Relaxed surfaces of BiNb3O16Li12 (R3m)

Miller indices refer to the conventional cell with roughly a = 11.9 Å, c = 7.3 Å. A slab's termination, or an adsorbate's site, needn't be the most stable one. Unless it was free, the lattice is the bulk crystal's, which may come from another functional.

A (02-21) slab (3 Bi, 36 Li, 9 Nb and 48 O atoms), relaxed in r2SCAN with the first 32 atoms held:
96
Lattice="8.4721 0 0 -0.0544 8.4719 0 0 0 25.7294" pbc="T T F"
Li 3.147 3.293 11.626
Li 5.145 5.304 11.626
O 0.842 7.581 11.709
O 7.464 1.002 11.777
O 3.017 1.092 11.806
Li 5.037 1.067 11.762
O 0.975 3.092 11.813
Li 7.383 3.428 11.762
Li 0.966 5.186 11.816
O 3.11 5.327 11.83
O 7.345 5.448 11.806
Li 3.238 7.473 11.816
O 5.332 7.477 11.813
Nb 1.167 1.236 11.991
O 5.211 3.24 11.961
Nb 7.19 7.298 11.991
O 0.994 1.079 13.842
Nb 5.403 3.05 13.817
O 7.345 7.471 13.842
Bi 3.02 5.417 13.859
Li 3.172 0.944 13.982
O 5.23 1.198 13.962
O 7.253 3.234 13.962
Li 0.801 3.278 13.987
O 0.992 5.314 13.962
Li 7.494 5.293 13.982
O 3.11 7.446 13.962
Li 5.145 7.65 13.987
Li 7.409 1.057 14.095
O 3.228 3.262 14.052
O 5.176 5.223 14.052
Li 0.966 7.459 14.104
O 5.02 3.43 7.417
Li 5.167 1.015 7.55
Li 0.984 1.15 7.504
O 3.145 1.31 7.527
O 1.154 3.312 7.531
Li 7.436 3.299 7.55
O 3.217 5.221 7.523
O 7.128 5.319 7.527
O 5.114 7.297 7.531
Li 7.274 7.481 7.504
O 7.349 1.116 7.579
Li 0.828 5.29 7.566
Li 3.133 7.61 7.566
O 0.938 7.486 7.741
Nb 3.024 3.183 7.808
Nb 5.254 5.428 7.808
Bi 7.254 1.21 9.598
Nb 1.117 7.308 9.573
Li 3.253 1.091 9.7
O 5.226 1.11 9.736
O 3.099 3.241 9.656
O 7.342 3.239 9.736
Li 0.903 3.437 9.728
Li 7.348 5.212 9.7
O 5.197 5.352 9.656
O 0.947 5.451 9.727
O 2.973 7.49 9.727
Li 4.986 7.547 9.728
O 0.948 1.014 9.817
Li 3.105 5.333 9.84
O 7.409 7.518 9.817
Li 5.218 3.233 9.888
Li 0.94 1.079 15.806
Li 7.345 7.525 15.806
O 5.142 3.309 15.98
O 3.228 5.211 16.027
Li 0.78 5.253 15.964
Li 3.17 7.658 15.964
Li 5.298 0.937 16.061
O 7.409 1.056 16.112
O 3.159 1.177 16.066
O 1.132 3.21 16.06
Li 7.515 3.168 16.061
O 7.261 5.305 16.066
O 5.215 7.319 16.06
O 1.003 7.421 16.121
Nb 3 3.029 16.223
Nb 5.408 5.453 16.223
Nb 1.119 7.306 17.949
Bi 7.367 1.098 18.15
O 3.14 3.223 18.062
O 5.215 5.311 18.062
Li 5.263 3.188 18.173
Li 0.942 3.471 18.168
Li 3.15 5.288 18.171
O 0.956 5.459 18.237
O 2.965 7.481 18.237
Li 4.953 7.508 18.168
O 5.331 1.021 18.272
Li 3.219 1.056 18.258
O 7.431 3.135 18.272
Li 7.383 5.246 18.258
O 0.988 0.867 18.403
O 7.557 7.479 18.403

A (11-20) slab (2 Bi, 24 Li, 6 Nb and 32 O atoms), relaxed in r2SCAN:
64
Lattice="7.3213 0 0 2.4824 6.9542 0 0 0 26.5632" pbc="T T F"
O 5.431 0.103 7.447
O 7.9 1.825 7.43
Li 4.191 1.47 7.643
Li 7.029 3.454 7.595
Nb 6.689 0.946 8.454
O 5.54 2.544 8.679
O 3.005 0.896 8.939
Li 1.716 2.531 8.931
O 7.845 4.366 8.909
Li 6.872 6.122 8.854
O 3.046 6.209 8.942
Li 4.482 4.097 9.141
O 3.067 3.485 10.241
Nb 2.071 0.048 10.291
O 5.615 0.06 10.294
O 7.879 1.567 10.297
Li 4.253 1.839 10.312
Li 6.672 3.558 10.33
Bi 9.126 5.092 10.288
O 5.417 5.32 10.27
O 5.552 2.532 11.733
O 3.042 6.199 11.689
O 2.951 0.817 11.753
Li 4.385 4.183 11.77
O 7.977 4.374 11.816
Li 1.913 2.663 11.93
Nb 6.63 1.021 11.971
Li 6.685 5.973 11.967
O 5.563 0.054 13.178
Li 4.095 1.664 13.196
O 7.881 1.686 13.194
Li 6.816 3.588 13.209
Li 1.914 0.111 13.354
O 3.143 3.531 13.385
Li 8.997 5.141 13.367
O 5.461 5.163 13.37
Li 1.783 2.496 14.596
Nb 4.211 4.498 14.592
Li 6.814 6.14 14.633
O 3.075 0.897 14.747
Li 6.805 0.706 14.793
O 7.853 4.294 14.81
O 3.132 6.009 14.83
O 5.462 2.721 14.874
Li 1.77 0.081 16.233
O 5.486 0.008 16.322
Bi 4.224 1.615 16.275
O 7.836 1.843 16.293
O 3.196 3.537 16.269
Nb 6.973 3.525 16.273
O 5.459 5.045 16.266
Li 9.155 5.316 16.251
Li 6.901 0.62 17.422
O 5.465 2.732 17.621
O 7.907 4.373 17.624
Li 6.618 6.008 17.632
O 2.944 0.889 17.655
Li 1.97 2.645 17.71
O 3.121 6.022 17.885
Nb 4.269 4.423 18.109
Li 1.771 4.947 18.92
Li 4.61 6.931 18.969
O 3.011 3.58 19.116
O 5.48 5.302 19.133

A (13-41) slab (4 Bi, 48 Li, 12 Nb and 64 O atoms), relaxed in r2SCAN with the first 56 atoms held:
128
Lattice="8.4721 0 0 4.1272 13.4209 0 0 0 26.7986" pbc="T T F"
O 5.133 4.189 11.325
O 9.412 10.767 11.296
Li 7.528 4.053 11.392
O 9.622 4.057 11.39
Li 11.59 10.595 11.387
O 5.176 10.842 11.447
Nb 3.008 3.831 11.503
Li 7.354 10.666 11.53
Nb 5.348 12.645 11.895
O 3.228 5.964 11.986
O 7.253 6.04 12.042
Li 9.273 6.03 11.993
O 7.199 12.774 12.09
Li 9.219 12.808 12.128
O 11.646 12.773 12.185
Nb 5.403 6.118 12.263
Li 7.383 8.185 12.566
O 5.282 1.327 12.747
Bi 7.311 1.457 12.682
O 5.211 7.936 12.68
Li 3.147 8.271 12.738
O 0.994 1.212 12.804
Li 3.312 1.301 12.76
O 9.448 8.029 12.868
Li 9.381 10.093 13.201
O 3.163 3.411 13.314
Li 5.202 9.921 13.344
O 7.401 3.35 13.42
O 7.346 10.051 13.402
O 11.581 10.173 13.417
Li 9.435 3.535 13.508
Li 5.256 3.317 13.558
O 5.23 5.385 13.97
O 5.079 12.228 13.999
Li 7.409 5.213 14.061
O 9.466 5.46 14.121
Li 7.474 12.092 14.066
O 9.568 12.096 14.064
Li 3.172 5.284 14.204
Nb 11.426 11.87 14.176
Nb 9.639 7.263 14.568
Li 5.092 0.648 14.666
O 7.518 0.581 14.66
O 3.072 0.658 14.716
O 3.017 7.392 14.764
Li 5.037 7.426 14.802
Nb 1.221 0.736 14.937
O 7.464 7.391 14.859
Li 3.202 2.803 15.24
O 1.03 2.554 15.354
Li 7.438 2.889 15.412
Li 3.258 9.34 15.434
O 5.228 9.366 15.421
Bi 7.256 9.496 15.356
O 5.266 2.647 15.542
O 9.412 9.251 15.478
O 5.339 5.653 7.591
Li 7.159 6.006 7.687
Li 4.896 7.555 7.76
O 7.571 7.782 7.982
Li 9.569 8.055 7.972
O 3.015 7.73 8.122
O 9.189 9.864 8.433
O 5.365 9.561 8.611
O 5.383 2.886 8.747
Li 3.366 9.564 8.807
Nb 7.209 9.395 8.895
Li 7.184 2.826 9.128
Nb 5.301 4.657 9.119
O 7.289 4.779 9.337
Li 5.112 11.419 9.37
O 7.389 11.37 9.366
O 11.397 11.441 9.363
O 3.216 4.797 9.522
Nb 9.517 11.444 9.587
Li 9.201 4.946 9.689
O 9.332 13.286 9.916
Bi 3.023 6.891 9.969
Li 7.321 13.343 10.012
Li 7.464 6.783 10.122
O 9.457 6.768 10.126
Li 11.554 13.364 10.052
O 5.178 6.679 10.181
O 5.178 13.359 10.193
Li 5.04 1.778 10.33
O 7.321 8.795 10.648
O 7.548 1.941 10.701
Li 1.102 1.882 10.767
O 3.103 2.11 10.804
O 3.097 8.76 10.809
Li 5.145 8.845 10.877
Li 9.471 8.654 10.998
Li 5.195 4.776 15.804
Li 5.27 11.492 15.935
Li 9.518 4.618 16
O 7.263 11.422 16.03
O 11.666 11.479 16.012
O 7.387 4.752 16.058
O 3.172 4.655 16.164
Li 9.177 11.606 16.526
O 1.03 0.043 16.645
Li 3.273 6.641 16.639
Li 7.446 0.035 16.683
O 5.372 6.661 16.701
O 9.357 6.738 16.655
Li 7.297 13.311 16.778
O 5.222 0.108 16.891
Nb 7.244 6.44 16.875
Li 4.973 8.473 17.127
Nb 5.417 1.93 17.218
O 7.46 8.526 17.329
Li 0.836 2.017 17.431
O 7.283 1.984 17.451
O 3.05 8.601 17.49
O 3.315 1.963 17.616
Li 11.393 10.568 17.642
Nb 9.528 8.687 17.734
Li 7.56 3.88 18.043
Bi 3.106 3.988 18.09
O 9.605 10.475 18.057
O 9.557 3.914 18.257
O 5.217 3.609 18.365
O 7.307 5.797 18.613
Li 5.443 5.443 18.942
O 3.505 5.726 19.042
Li 9.189 5.855 19.001
Li 2.951 7.458 19.187
O 9.598 7.742 19.288

A (10-11) slab (2 Bi, 24 Li, 6 Nb and 32 O atoms), relaxed in r2SCAN with the first 24 atoms held:
64
Lattice="7.3213 0 0 -2.4195 6.91 0 0 0 26.6972" pbc="T T F"
O 0.55 0.776 11.716
O 5.562 2.534 11.822
O 0.554 6.087 11.822
Li 1.936 2.73 11.868
O 3.148 4.437 11.863
Li 4.237 0.951 12.016
Li -0.503 4.313 12.016
Nb 4.223 5.953 12.116
O 5.562 0 13.298
Li 4.397 3.322 13.273
O -1.838 5.249 13.298
Li 1.682 5.248 13.273
O 3.088 1.756 13.4
O 0.637 3.495 13.4
Li 6.628 1.809 13.491
Li -0.483 6.854 13.491
Li 4.397 0.873 14.699
Li -0.629 4.438 14.699
Bi 1.81 2.552 14.767
O 0.637 0.898 14.912
Li 4.399 6.201 14.941
O 5.428 2.672 14.973
O 3.058 4.31 15.04
O 0.728 6.006 14.973
O 5.581 4.945 7.479
O 2.822 6.902 7.479
Li 4.599 3.378 7.682
Li 1.669 5.457 7.682
Bi 4.273 6.023 8.524
O 3.03 4.272 8.743
Li 4.391 0.809 9.004
Li -0.687 4.411 9.004
O 0.605 0.853 9.062
O 5.484 2.506 9.065
O 0.553 6.004 9.065
Li 1.936 2.729 9.151
O 5.664 0.006 10.405
O 2.985 1.647 10.362
Nb 6.635 1.944 10.395
O 0.568 3.361 10.362
Li 4.149 3.386 10.354
Li 1.824 5.034 10.354
O -1.866 5.348 10.405
Nb -0.358 6.905 10.395
Li 6.703 1.631 16.337
Li -0.675 6.866 16.337
O 3.052 1.906 16.438
O 0.79 3.511 16.438
Nb 4.556 3.49 16.419
Nb 1.788 5.453 16.419
O 5.462 5.145 16.466
O 3.051 6.855 16.466
Li 4.498 6.341 17.587
O 3.02 4.257 17.712
Li 4.21 1.012 17.804
O 5.474 2.591 17.757
Li -0.436 4.308 17.804
O 0.636 6.023 17.757
O 0.698 0.983 18.009
Nb 1.86 2.621 18.246
Li 2.136 0.078 19.04
Li -0.633 2.041 19.04
O 3.046 1.678 19.255
O 0.577 3.429 19.255
